Relaxed crystal structures

HgZn34PtTe36 (Pmm2), relaxed in r2SCAN:
{"group": "Pmm2", "cell": {"a": 4.326, "b": 26.018, "c": 18.344}, "sites": [["Pt", "1a", 0, 0, 0.0041], ["Hg", "1a", 0, 0, 0.3316], ["Zn", "1a", 0, 0, 0.6702], ["Zn", "2h", 0.5, 0.0859, 0.1605], ["Zn", "2h", 0.5, 0.0851, 0.5051], ["Zn", "2h", 0.5, 0.0836, 0.8366], ["Zn", "2g", 0, 0.1684, -0.0032], ["Zn", "2g", 0, 0.1679, 0.333], ["Zn", "2g", 0, 0.1676, 0.67], ["Zn", "2h", 0.5, 0.2507, 0.1663], ["Zn", "2h", 0.5, 0.2495, 0.5002], ["Zn", "2h", 0.5, 0.2517, 0.8332], ["Zn", "2g", 0, 0.3344, 0.0003], ["Zn", "2g", 0, 0.3338, 0.3338], ["Zn", "2g", 0, 0.3337, 0.6658], ["Zn", "2h", 0.5, 0.417, 0.1671], ["Zn", "2h", 0.5, 0.4167, 0.4998], ["Zn", "2h", 0.5, 0.4169, 0.833], ["Zn", "1b", 0, 0.5, 0.0001], ["Zn", "1b", 0, 0.5, 0.3336], ["Zn", "1b", 0, 0.5, 0.6663], ["Te", "1c", 0.5, 0, 0.08], ["Te", "1c", 0.5, 0, 0.4281], ["Te", "1c", 0.5, 0, 0.7535], ["Te", "2g", 0, 0.0878, 0.2431], ["Te", "2g", 0, 0.0843, 0.588], ["Te", "2g", 0, 0.0832, 0.9198], ["Te", "2h", 0.5, 0.1693, 0.0798], ["Te", "2h", 0.5, 0.166, 0.4168], ["Te", "2h", 0.5, 0.1673, 0.7531], ["Te", "2g", 0, 0.251, 0.2499], ["Te", "2g", 0, 0.2497, 0.584], ["Te", "2g", 0, 0.2522, 0.9158], ["Te", "2h", 0.5, 0.3342, 0.0836], ["Te", "2h", 0.5, 0.3331, 0.4172], ["Te", "2h", 0.5, 0.3341, 0.749], ["Te", "2g", 0, 0.4169, 0.2505], ["Te", "2g", 0, 0.4169, 0.5829], ["Te", "2g", 0, 0.4172, 0.9163], ["Te", "1d", 0.5, 0.5, 0.0835], ["Te", "1d", 0.5, 0.5, 0.4167], ["Te", "1d", 0.5, 0.5, 0.7495]]}

Hg2Zn33IrTe36 (Pmm2), relaxed in r2SCAN:
{"group": "Pmm2", "cell": {"a": 4.331, "b": 26.034, "c": 18.412}, "sites": [["Ir", "1a", 0, 0, 0.0062], ["Hg", "1a", 0, 0, 0.3322], ["Hg", "1a", 0, 0, 0.6664], ["Zn", "2h", 0.5, 0.0863, 0.162], ["Zn", "2h", 0.5, 0.0873, 0.5007], ["Zn", "2h", 0.5, 0.0847, 0.8401], ["Zn", "2g", 0, 0.1682, -0.0007], ["Zn", "2g", 0, 0.1693, 0.331], ["Zn", "2g", 0, 0.1694, 0.6703], ["Zn", "2h", 0.5, 0.252, 0.1661], ["Zn", "2h", 0.5, 0.2504, 0.5001], ["Zn", "2h", 0.5, 0.2513, 0.8335], ["Zn", "2g", 0, 0.3343, -0.0004], ["Zn", "2g", 0, 0.3346, 0.3338], ["Zn", "2g", 0, 0.3344, 0.6664], ["Zn", "2h", 0.5, 0.4172, 0.1667], ["Zn", "2h", 0.5, 0.4171, 0.5001], ["Zn", "2h", 0.5, 0.417, 0.833], ["Zn", "1b", 0, 0.5, -0.0002], ["Zn", "1b", 0, 0.5, 0.3335], ["Zn", "1b", 0, 0.5, 0.6667], ["Te", "1c", 0.5, 0, 0.0815], ["Te", "1c", 0.5, 0, 0.4285], ["Te", "1c", 0.5, 0, 0.7627], ["Te", "2g", 0, 0.088, 0.244], ["Te", "2g", 0, 0.0898, 0.582], ["Te", "2g", 0, 0.0823, 0.9233], ["Te", "2h", 0.5, 0.1697, 0.0816], ["Te", "2h", 0.5, 0.1683, 0.414], ["Te", "2h", 0.5, 0.1669, 0.7534], ["Te", "2g", 0, 0.2525, 0.249], ["Te", "2g", 0, 0.2511, 0.5839], ["Te", "2g", 0, 0.2514, 0.9162], ["Te", "2h", 0.5, 0.3347, 0.0826], ["Te", "2h", 0.5, 0.3339, 0.4171], ["Te", "2h", 0.5, 0.334, 0.7496], ["Te", "2g", 0, 0.4172, 0.25], ["Te", "2g", 0, 0.4172, 0.5831], ["Te", "2g", 0, 0.4171, 0.9161], ["Te", "1d", 0.5, 0.5, 0.083], ["Te", "1d", 0.5, 0.5, 0.4166], ["Te", "1d", 0.5, 0.5, 0.7497]]}

Zn37Mn2PtTe40 (Pm), relaxed in r2SCAN+rVV10:
{"group": "Pm", "cell": {"a": 7.459, "b": 21.498, "c": 14.314, "beta": 100.42}, "sites": [["Pt", "1a", 0.0287, 0, 0.0062], ["Zn", "1a", 0.7388, 0, 0.2531], ["Zn", "1a", 0.4987, 0, 0.4996], ["Zn", "1a", 0.2563, 0, 0.744], ["Zn", "2c", 0.242, 0.099, 0.248], ["Zn", "2c", -0.001, 0.0996, 0.4999], ["Zn", "2c", 0.7579, 0.0985, 0.7539], ["Zn", "2c", 0.5049, 0.0987, -0.001], ["Zn", "2c", 0.0025, 0.1983, 0.0002], ["Zn", "2c", 0.746, 0.1992, 0.2479], ["Mn", "2c", 0.5014, 0.1999, 0.5019], ["Zn", "2c", 0.2515, 0.1999, 0.7517], ["Zn", "2c", 0.2472, 0.3002, 0.249], ["Zn", "2c", -0.0003, 0.3007, 0.4999], ["Zn", "2c", 0.7532, 0.3002, 0.7517], ["Zn", "2c", 0.501, 0.2998, 0.0001], ["Zn", "2c", 0.001, 0.3999, 0.0001], ["Zn", "2c", 0.7484, 0.3999, 0.2501], ["Zn", "2c", 0.5, 0.4008, 0.5005], ["Zn", "2c", 0.2509, 0.3999, 0.75], ["Zn", "1b", 0.2492, 0.5, 0.2502], ["Zn", "1b", -0.0005, 0.5, 0.5003], ["Zn", "1b", 0.7508, 0.5, 0.7501], ["Zn", "1b", 0.5005, 0.5, 0], ["Te", "1a", 0.0453, 0, 0.1896], ["Te", "1a", 0.809, 0, 0.4391], ["Te", "1a", 0.5689, 0, 0.6857], ["Te", "1a", 0.3195, 0, 0.9293], ["Te", "2c", 0.3076, 0.0984, 0.4356], ["Te", "2c", 0.0648, 0.1002, 0.687], ["Te", "2c", 0.8213, 0.096, 0.9408], ["Te", "2c", 0.5544, 0.0995, 0.1863], ["Te", "2c", 0.0589, 0.2, 0.187], ["Te", "2c", 0.8173, 0.2001, 0.4352], ["Te", "2c", 0.5672, 0.1991, 0.6937], ["Te", "2c", 0.3148, 0.1992, 0.9385], ["Te", "2c", 0.3092, 0.3021, 0.4363], ["Te", "2c", 0.0634, 0.2997, 0.6874], ["Te", "2c", 0.8143, 0.2992, 0.9387], ["Te", "2c", 0.5598, 0.3, 0.1874], ["Te", "2c", 0.0599, 0.4003, 0.1871], ["Te", "2c", 0.8104, 0.4003, 0.4374], ["Te", "2c", 0.5632, 0.3998, 0.6878], ["Te", "2c", 0.3127, 0.3998, 0.9373], ["Te", "1b", 0.3106, 0.5, 0.4376], ["Te", "1b", 0.0627, 0.5, 0.6876], ["Te", "1b", 0.8125, 0.5, 0.9373], ["Te", "1b", 0.5605, 0.5, 0.1873]]}
